Relaxed crystal structures

UNi4Al (F-43m), relaxed in LDA:
{"group": "F-43m", "cell": {"a": 6.729}, "sites": [["U", "4a", 0, 0, 0], ["Ni", "16e", 0.6237, 0.6237, 0.6237], ["Al", "4c", 0.25, 0.25, 0.25]]}
